Relaxed structures: In0.375Al0.625As0.75P0.25/In0.5Al0.5As0.3125P0.6875 on InP(001)

Each layer is strained to the substrate's lattice, and an alloy is one quasirandom cell.

A superlattice of the two layers (Al27As28In21P20), relaxed in r2SCAN:
96
Lattice="8.3226 0 0 0 8.3226 0 0 0 33.605" pbc="T T T"
Al 4.139 4.215 0.642
In 0.076 8.316 0.643
In 4.085 8.28 0.609
Al 0.017 4.174 0.654
As 2.084 4.099 2.044
As 6.234 4.175 1.965
As 6.23 8.314 2.074
P 2.092 0.072 2.188
Al 2.091 2.064 3.491
In 6.223 2.102 3.579
In 6.234 6.224 3.604
In 2.083 6.253 3.575
As 0.129 2.074 4.989
As 4.023 2.075 5.03
As 0.009 6.254 5.151
As 4.147 6.252 5.177
Al 0.072 0.043 6.427
Al 0.04 4.123 6.371
Al 4.115 4.126 6.412
Al 4.08 0.04 6.468
As 6.258 0.112 7.706
As 6.257 4.046 7.66
P 2.055 0.006 7.816
As 2.059 4.161 7.778
Al 2.029 2.062 9.1
Al 6.299 2.098 9.141
In 6.287 6.223 9.145
Al 2.028 6.264 9.112
P 0.021 2.159 10.42
As 4.148 2.152 10.395
P 0.13 6.168 10.537
As 4.034 6.178 10.525
Al 0.059 4.127 11.805
In 0.076 0.04 11.899
Al 4.117 4.12 11.857
In 4.093 0.051 11.966
As 6.253 4.146 13.099
As 2.082 4.021 13.263
As 6.266 0 13.384
P 2.063 0.123 13.494
In 2.091 6.215 14.743
Al 2.086 2.088 14.828
In 6.246 2.162 14.821
In 6.236 6.144 14.794
As 4.073 2.101 16.316
As 0.1 2.2 16.286
As 0.023 6.112 16.307
As 4.143 6.213 16.355
Al 4.133 4.156 17.71
Al 4.179 8.317 17.651
In 8.321 8.311 17.71
Al 0.037 4.165 17.754
P 6.228 4.234 18.931
P 6.115 8.228 19.018
P 2.105 4.161 19.05
As 2.22 8.312 19.139
Al 6.157 6.207 20.31
Al 2.127 2.147 20.378
In 6.195 2.094 20.363
Al 2.165 6.163 20.398
As 8.304 6.242 21.582
As 0.102 2.068 21.734
P 4.184 6.125 21.718
As 4.056 2.179 21.871
Al 4.186 4.241 23.191
In 8.313 4.205 23.215
In 4.133 8.233 23.217
In 0.038 8.264 23.245
P 6.129 4.177 24.543
P 6.239 8.32 24.647
As 2.204 4.29 24.653
P 2.092 8.207 24.765
In 2.121 2.079 26.106
In 6.197 2.121 26.057
In 6.202 6.215 26.068
Al 2.112 6.26 26.118
P 0.093 6.135 27.382
P 8.303 2.189 27.504
P 4.061 6.254 27.51
P 4.179 2.076 27.628
Al 0.02 4.208 28.776
Al 4.139 4.2 28.788
Al 4.176 8.289 28.816
In 8.309 8.278 28.794
P 6.236 4.3 29.989
P 2.084 4.179 30.073
P 6.138 8.193 30.155
As 2.178 8.316 30.255
In 6.22 2.133 31.383
Al 2.093 2.19 31.426
Al 2.133 6.14 31.476
Al 6.174 6.188 31.464
As 0.087 2.193 32.822
As 0.005 6.135 32.769
P 4.142 6.117 32.8
As 4.064 2.208 32.854
